Relaxed structures from a DFT study of AlH(iPr-amd) adsorbed on Al/Ni-terminated NiAl(110)

They can include metastable forms and reference structures, such as a clean host or a free molecule. Learned potentials proposed many of the starting structures, and made any amorphous part.

A slab (Al57C8H18N2Ni56), relaxed in rev-vdW-DF2 with the first 56 atoms held:
141
Lattice="14.112 0 0 -4.704 11.6418 0 0 0 25" pbc="T T F"
Ni 0 0 6
Ni 7.056 0 6
Al 4.704 0.832 6
Al 11.76 0.832 6
Ni 2.352 1.663 6
Ni 9.408 1.663 6
Al 0 2.495 6
Al 7.056 2.495 6
Ni 4.704 3.326 6
Ni 11.76 3.326 6
Al 2.352 4.158 6
Al 9.408 4.158 6
Ni 0 4.989 6
Ni 7.056 4.989 6
Al -2.352 5.821 6
Al 4.704 5.821 6
Ni 2.352 6.652 6
Ni 9.408 6.652 6
Al 0 7.484 6
Al 7.056 7.484 6
Ni -2.352 8.316 6
Ni 4.704 8.316 6
Al 2.352 9.147 6
Al 9.408 9.147 6
Ni 0 9.979 6
Ni 7.056 9.979 6
Al -2.352 10.81 6
Al 4.704 10.81 6
Ni 3.528 0 8.037
Ni 10.584 0 8.037
Al 1.176 0.832 8.037
Al 8.232 0.832 8.037
Ni 5.88 1.663 8.037
Ni 12.936 1.663 8.037
Al 3.528 2.495 8.037
Al 10.584 2.495 8.037
Ni 1.176 3.326 8.037
Ni 8.232 3.326 8.037
Al -1.176 4.158 8.037
Al 5.88 4.158 8.037
Ni 3.528 4.989 8.037
Ni 10.584 4.989 8.037
Al 1.176 5.821 8.037
Al 8.232 5.821 8.037
Ni -1.176 6.652 8.037
Ni 5.88 6.652 8.037
Al 3.528 7.484 8.037
Al 10.584 7.484 8.037
Ni 1.176 8.316 8.037
Ni 8.232 8.316 8.037
Al -1.176 9.147 8.037
Al 5.88 9.147 8.037
Ni -3.528 9.979 8.037
Ni 3.528 9.979 8.037
Al 1.176 10.81 8.037
Al 8.232 10.81 8.037
Ni 2.353 1.66 10.047
Ni 9.408 1.667 10.033
Ni 4.697 3.332 10.038
Ni 11.768 3.328 10.036
Ni 0.003 4.99 10.043
Ni 2.354 6.643 10.041
Ni 9.405 6.673 10.037
Ni -2.357 8.32 10.047
Ni -0.005 9.975 10.043
Ni 7.075 9.966 10.038
Ni -4.7 11.634 10.047
Ni 2.349 11.637 10.039
Al 4.704 0.832 10.075
Al 11.767 0.831 10.063
Al 0.001 2.489 10.075
Al 7.051 2.493 10.063
Al 2.344 4.15 10.062
Al 9.41 4.158 10.061
Ni 7.039 5.006 10.073
Al -2.349 5.826 10.062
Al 4.715 5.829 10.11
Al -0.002 7.483 10.075
Al 7.047 7.478 10.102
Ni 4.714 8.294 10.073
Al 2.35 9.143 10.064
Al 9.405 9.145 10.095
Al -2.352 10.81 10.075
Al 4.706 10.813 10.062
Ni 10.595 0.036 11.984
Ni 5.881 1.652 12.003
Ni 12.936 1.656 12.001
Ni 1.174 3.32 12.001
Ni 8.225 3.314 11.985
Ni 3.482 4.959 11.983
Ni 10.622 4.986 11.981
Ni -1.184 6.649 11.997
Ni 1.166 8.318 11.998
Ni -3.511 9.989 12.01
Ni 3.516 9.979 11.986
Ni -1.174 11.64 12.003
Al 8.298 5.782 12.097
Ni 8.204 8.292 12.105
Al 5.867 9.22 12.099
Al 1.176 0.832 12.204
Al 8.235 0.829 12.185
Al 3.529 2.485 12.206
Al 10.586 2.506 12.186
Al -1.164 4.15 12.199
Al 5.872 4.126 12.161
Al 1.165 5.822 12.207
Ni 5.882 6.655 12.245
Al 3.494 7.489 12.165
Al 10.579 7.488 12.197
Al -1.177 9.144 12.204
Al 1.173 10.807 12.197
Al 8.236 10.802 12.192
H 5.647 6.492 13.778
Al 7.152 7.538 14.131
H 8.053 4.135 14.687
H 4.282 9.573 14.727
H 10.221 5.578 14.759
H 6.388 11.098 14.762
N 7.876 6.69 15.728
N 6.624 8.509 15.729
C 7.993 4.237 15.783
C 4.373 9.487 15.822
C 10.105 5.635 15.853
C 6.428 10.967 15.855
H 6.934 4.184 16.075
H 3.952 8.517 16.125
H 8.523 3.377 16.221
C 8.629 5.549 16.247
H 10.553 6.581 16.194
H 7.48 11.05 16.17
H 10.563 0.151 16.309
H 10.672 4.799 16.291
C 5.833 9.617 16.262
H 3.763 10.289 16.266
C 7.318 7.645 16.484
H 8.567 5.568 17.348
H 5.851 9.553 17.363
C 7.449 7.749 17.976
H 8.341 7.227 18.335
H 7.516 8.799 18.285
H 6.57 7.308 18.47

A slab (Al57C8H18N2Ni56), relaxed in rev-vdW-DF2 with the first 56 atoms held:
141
Lattice="14.112 0 0 -4.704 11.6418 0 0 0 25" pbc="T T F"
Ni 0 0 6
Ni 7.056 0 6
Al 4.704 0.832 6
Al 11.76 0.832 6
Ni 2.352 1.663 6
Ni 9.408 1.663 6
Al 0 2.495 6
Al 7.056 2.495 6
Ni 4.704 3.326 6
Ni 11.76 3.326 6
Al 2.352 4.158 6
Al 9.408 4.158 6
Ni 0 4.989 6
Ni 7.056 4.989 6
Al -2.352 5.821 6
Al 4.704 5.821 6
Ni 2.352 6.652 6
Ni 9.408 6.652 6
Al 0 7.484 6
Al 7.056 7.484 6
Ni -2.352 8.316 6
Ni 4.704 8.316 6
Al 2.352 9.147 6
Al 9.408 9.147 6
Ni 0 9.979 6
Ni 7.056 9.979 6
Al -2.352 10.81 6
Al 4.704 10.81 6
Ni 3.528 0 8.037
Ni 10.584 0 8.037
Al 1.176 0.832 8.037
Al 8.232 0.832 8.037
Ni 5.88 1.663 8.037
Ni 12.936 1.663 8.037
Al 3.528 2.495 8.037
Al 10.584 2.495 8.037
Ni 1.176 3.326 8.037
Ni 8.232 3.326 8.037
Al -1.176 4.158 8.037
Al 5.88 4.158 8.037
Ni 3.528 4.989 8.037
Ni 10.584 4.989 8.037
Al 1.176 5.821 8.037
Al 8.232 5.821 8.037
Ni -1.176 6.652 8.037
Ni 5.88 6.652 8.037
Al 3.528 7.484 8.037
Al 10.584 7.484 8.037
Ni 1.176 8.316 8.037
Ni 8.232 8.316 8.037
Al -1.176 9.147 8.037
Al 5.88 9.147 8.037
Ni -3.528 9.979 8.037
Ni 3.528 9.979 8.037
Al 1.176 10.81 8.037
Al 8.232 10.81 8.037
Ni 7.063 0.004 10.039
Ni 14.105 0.005 10.041
Ni 9.41 1.665 10.045
Ni 11.76 3.318 10.041
Ni 4.703 3.35 10.034
Ni 7.052 4.994 10.048
Ni 2.369 6.644 10.038
Ni 9.403 6.65 10.044
Ni -2.355 8.311 10.042
Ni 4.707 8.312 10.047
Ni -0.001 9.983 10.039
Ni 7.057 9.978 10.047
Al 4.706 0.832 10.062
Al 11.752 0.825 10.063
Ni 2.329 1.677 10.07
Al 0.007 2.502 10.105
Al 7.058 2.5 10.064
Al 2.34 4.152 10.09
Al 9.406 4.157 10.075
Ni 0.008 4.97 10.075
Al 4.706 5.826 10.083
Al 11.757 5.818 10.065
Al 0.001 7.488 10.065
Al 7.057 7.486 10.075
Al 2.357 9.149 10.065
Al 9.408 9.148 10.075
Al -2.358 10.808 10.065
Al 4.704 10.807 10.075
Ni 12.891 1.634 11.983
Ni 5.917 1.663 11.987
Ni 8.222 3.325 12
Ni 10.572 4.992 12
Ni -1.19 6.653 11.99
Ni 5.894 6.665 12.007
Ni 8.232 8.315 12.004
Ni 1.184 8.357 11.988
Ni -3.529 9.967 12.005
Ni 3.527 9.975 12.003
Ni -1.184 11.625 11.988
Ni 5.877 11.637 12.001
Al 3.592 2.449 12.078
Ni 3.506 4.982 12.063
Al 1.16 5.9 12.106
Al 1.172 0.798 12.17
Al 8.243 0.826 12.203
Al 10.573 2.497 12.208
Ni 1.179 3.324 12.221
Al -1.21 4.165 12.166
Al 5.872 4.162 12.197
Al 8.229 5.82 12.204
Al 3.527 7.482 12.196
Al 10.579 7.48 12.199
Al -1.175 9.144 12.191
Al 5.879 9.149 12.204
Al 1.177 10.824 12.192
Al 8.231 10.802 12.207
H 0.966 3.151 13.751
Al 2.478 4.216 14.069
H 4.623 1.911 14.662
H -0.387 6.023 14.948
H 1.648 7.609 15.014
N 3.402 3.31 15.491
C 4.397 2.258 15.689
H 6.08 3.635 15.672
N 2.014 4.992 15.771
H 2.918 0.687 15.948
C -0.261 5.862 16.032
C 1.736 7.413 16.095
H 6.487 1.983 16.187
C 5.724 2.772 16.256
H -0.636 4.857 16.274
H 4.574 0.22 16.404
C 3.841 1.04 16.433
C 2.831 4.123 16.39
C 1.209 6.014 16.43
H 2.795 7.517 16.375
H -0.883 6.606 16.552
H 1.155 8.183 16.624
H 5.648 3.076 17.31
H 3.617 1.257 17.488
H 1.286 5.868 17.522
C 3.037 4.098 17.875
H 3.726 3.306 18.173
H 3.436 5.064 18.22
H 2.076 3.938 18.385

A slab (Al57C8H18N2Ni56), relaxed in rev-vdW-DF2 with the first 56 atoms held:
141
Lattice="14.112 0 0 -4.704 11.6418 0 0 0 25" pbc="T T F"
Ni 0 0 6
Ni 7.056 0 6
Al 4.704 0.832 6
Al 11.76 0.832 6
Ni 2.352 1.663 6
Ni 9.408 1.663 6
Al 0 2.495 6
Al 7.056 2.495 6
Ni 4.704 3.326 6
Ni 11.76 3.326 6
Al 2.352 4.158 6
Al 9.408 4.158 6
Ni 0 4.989 6
Ni 7.056 4.989 6
Al -2.352 5.821 6
Al 4.704 5.821 6
Ni 2.352 6.652 6
Ni 9.408 6.652 6
Al 0 7.484 6
Al 7.056 7.484 6
Ni -2.352 8.316 6
Ni 4.704 8.316 6
Al 2.352 9.147 6
Al 9.408 9.147 6
Ni 0 9.979 6
Ni 7.056 9.979 6
Al -2.352 10.81 6
Al 4.704 10.81 6
Ni 3.528 0 8.037
Ni 10.584 0 8.037
Al 1.176 0.832 8.037
Al 8.232 0.832 8.037
Ni 5.88 1.663 8.037
Ni 12.936 1.663 8.037
Al 3.528 2.495 8.037
Al 10.584 2.495 8.037
Ni 1.176 3.326 8.037
Ni 8.232 3.326 8.037
Al -1.176 4.158 8.037
Al 5.88 4.158 8.037
Ni 3.528 4.989 8.037
Ni 10.584 4.989 8.037
Al 1.176 5.821 8.037
Al 8.232 5.821 8.037
Ni -1.176 6.652 8.037
Ni 5.88 6.652 8.037
Al 3.528 7.484 8.037
Al 10.584 7.484 8.037
Ni 1.176 8.316 8.037
Ni 8.232 8.316 8.037
Al -1.176 9.147 8.037
Al 5.88 9.147 8.037
Ni -3.528 9.979 8.037
Ni 3.528 9.979 8.037
Al 1.176 10.81 8.037
Al 8.232 10.81 8.037
Ni 0.007 0.003 10.036
Ni 7.05 0.007 10.039
Ni 2.355 1.664 10.043
Ni 4.706 3.317 10.041
Ni 11.755 3.348 10.037
Ni -0.005 4.994 10.047
Ni 2.347 6.65 10.043
Ni 9.427 6.641 10.037
Ni -2.348 8.309 10.046
Ni 4.701 8.312 10.039
Ni 0.001 9.977 10.047
Ni 7.056 9.983 10.033
Al 4.697 0.824 10.063
Al 11.762 0.832 10.061
Ni 9.391 1.68 10.074
Al 0.003 2.5 10.062
Al 7.068 2.503 10.112
Al 2.351 4.157 10.074
Al 9.398 4.151 10.102
Ni 7.065 4.969 10.073
Al 4.701 5.817 10.063
Al 11.757 5.819 10.093
Al 0 7.484 10.075
Al 7.057 7.488 10.062
Al 2.352 9.149 10.075
Al 9.414 9.148 10.063
Al -2.351 10.806 10.075
Al 4.699 10.809 10.064
Ni 5.835 1.633 11.984
Ni 12.974 1.662 11.981
Ni 1.168 3.324 11.997
Ni 3.518 4.992 11.998
Ni -1.159 6.664 12.009
Ni 5.867 6.654 11.985
Ni 1.178 8.314 12.003
Ni 8.242 8.354 11.983
Ni -3.528 9.972 12.001
Ni 3.529 9.969 12.003
Ni -1.179 11.636 12.001
Ni 5.873 11.63 11.985
Al 10.649 2.458 12.098
Ni 10.556 4.969 12.1
Al 8.219 5.896 12.097
Al 1.187 0.825 12.199
Al 8.225 0.801 12.165
Al 3.516 2.497 12.207
Al -1.182 4.164 12.194
Al 5.846 4.163 12.166
Al 1.174 5.819 12.204
Al 3.525 7.482 12.197
Al 10.588 7.477 12.191
Al -1.176 9.148 12.204
Al 5.882 9.146 12.185
Al 1.177 10.801 12.206
Al 8.234 10.823 12.186
Ni 8.235 3.332 12.252
H 8.005 3.177 13.788
Al 9.505 4.226 14.132
H 10.595 0.871 14.704
H 6.689 6.322 14.698
H 12.686 2.415 14.782
H 8.815 7.822 14.771
N 10.27 3.414 15.722
N 9.003 5.223 15.726
C 10.53 0.975 15.8
C 6.766 6.229 15.794
C 12.558 2.49 15.874
C 8.838 7.685 15.864
H 9.475 0.86 16.092
H 6.329 5.263 16.087
H 11.11 0.15 16.242
H -1.165 3.468 16.196
H 6.161 7.037 16.234
H 9.886 7.753 16.194
H 13.171 1.7 16.335
C 11.085 2.324 16.257
C 8.22 6.34 16.253
H 8.273 8.515 16.314
C 9.744 4.392 16.473
H 11.011 2.352 17.358
H 8.219 6.268 17.355
C 9.975 4.532 17.949
H 11.008 4.266 18.202
H 9.789 5.557 18.287
H 9.307 3.859 18.51

A slab (Al57C8H18N2Ni56), relaxed in rev-vdW-DF2 with the first 56 atoms held:
141
Lattice="14.112 0 0 -4.704 11.6418 0 0 0 25" pbc="T T F"
Ni 0 0 6
Ni 7.056 0 6
Al 4.704 0.832 6
Al 11.76 0.832 6
Ni 2.352 1.663 6
Ni 9.408 1.663 6
Al 0 2.495 6
Al 7.056 2.495 6
Ni 4.704 3.326 6
Ni 11.76 3.326 6
Al 2.352 4.158 6
Al 9.408 4.158 6
Ni 0 4.989 6
Ni 7.056 4.989 6
Al -2.352 5.821 6
Al 4.704 5.821 6
Ni 2.352 6.652 6
Ni 9.408 6.652 6
Al 0 7.484 6
Al 7.056 7.484 6
Ni -2.352 8.316 6
Ni 4.704 8.316 6
Al 2.352 9.147 6
Al 9.408 9.147 6
Ni 0 9.979 6
Ni 7.056 9.979 6
Al -2.352 10.81 6
Al 4.704 10.81 6
Ni 3.528 0 8.037
Ni 10.584 0 8.037
Al 1.176 0.832 8.037
Al 8.232 0.832 8.037
Ni 5.88 1.663 8.037
Ni 12.936 1.663 8.037
Al 3.528 2.495 8.037
Al 10.584 2.495 8.037
Ni 1.176 3.326 8.037
Ni 8.232 3.326 8.037
Al -1.176 4.158 8.037
Al 5.88 4.158 8.037
Ni 3.528 4.989 8.037
Ni 10.584 4.989 8.037
Al 1.176 5.821 8.037
Al 8.232 5.821 8.037
Ni -1.176 6.652 8.037
Ni 5.88 6.652 8.037
Al 3.528 7.484 8.037
Al 10.584 7.484 8.037
Ni 1.176 8.316 8.037
Ni 8.232 8.316 8.037
Al -1.176 9.147 8.037
Al 5.88 9.147 8.037
Ni -3.528 9.979 8.037
Ni 3.528 9.979 8.037
Al 1.176 10.81 8.037
Al 8.232 10.81 8.037
Ni 7.052 0.005 10.047
Ni 2.368 1.656 10.036
Ni 9.402 1.661 10.043
Ni 4.707 3.324 10.047
Ni 11.756 3.323 10.041
Ni -0.002 4.996 10.039
Ni 7.057 4.989 10.047
Ni 2.358 6.658 10.04
Ni 9.4 6.659 10.041
Ni 4.706 8.319 10.045
Ni -0.003 10.004 10.035
Ni 7.056 9.971 10.041
Al 4.705 0.838 10.083
Al 11.756 0.829 10.065
Al -0.001 2.5 10.064
Al 7.056 2.497 10.075
Al 2.357 4.161 10.065
Al 9.407 4.16 10.075
Al 4.704 5.819 10.075
Al 11.754 5.82 10.065
Al 0.001 7.486 10.063
Al 7.047 7.478 10.063
Ni -2.375 8.331 10.072
Al 2.353 9.153 10.064
Al 9.416 9.156 10.107
Al -2.365 10.805 10.091
Al 4.702 10.81 10.075
Ni -4.697 11.624 10.073
Ni 10.572 0.003 11.999
Ni 5.893 1.677 12.007
Ni 12.921 1.665 11.989
Ni 8.231 3.327 12.003
Ni 1.183 3.37 11.987
Ni 3.526 4.987 12.003
Ni 10.582 4.979 12.005
Ni -1.184 6.638 11.989
Ni 5.876 6.649 12.001
Ni 1.212 8.318 11.989
Ni 8.187 8.287 11.983
Ni 3.518 9.979 12
Al 1.158 0.913 12.102
Al -1.113 9.105 12.085
Ni -1.199 11.639 12.061
Al 8.228 0.832 12.204
Al 3.526 2.494 12.196
Al 10.578 2.492 12.198
Al -1.177 4.156 12.19
Al 5.878 4.161 12.204
Al 1.176 5.837 12.193
Al 8.23 5.813 12.207
Al 3.538 7.481 12.203
Al 10.579 7.452 12.171
Al 5.868 9.151 12.208
Ni -3.522 9.977 12.228
Al 1.167 10.817 12.194
Al 8.199 10.817 12.166
H -3.72 9.798 13.761
Al -2.238 10.9 14.073
H 0.025 8.726 14.703
H 13.673 1.03 14.905
H 1.563 2.66 14.979
N -1.271 10.069 15.511
C -0.217 9.081 15.724
H 1.386 10.552 15.676
N 1.976 0.056 15.76
C -0.319 0.878 15.99
H -1.603 7.435 16.024
C 1.642 2.474 16.062
H 1.887 8.933 16.216
H 8.734 11.508 16.235
C 1.081 9.68 16.275
C 1.142 1.066 16.402
H 2.695 2.605 16.354
C -1.864 10.887 16.393
H 13.149 1.611 16.5
H 0.078 7.072 16.484
C -0.7 7.85 16.496
H 1.037 3.235 16.579
H 0.993 9.997 17.324
H 1.21 0.931 17.496
H -0.933 8.079 17.547
C -1.632 10.923 17.874
H 3.48 0.26 18.17
H -0.938 10.142 18.193
H -2.583 10.787 18.408
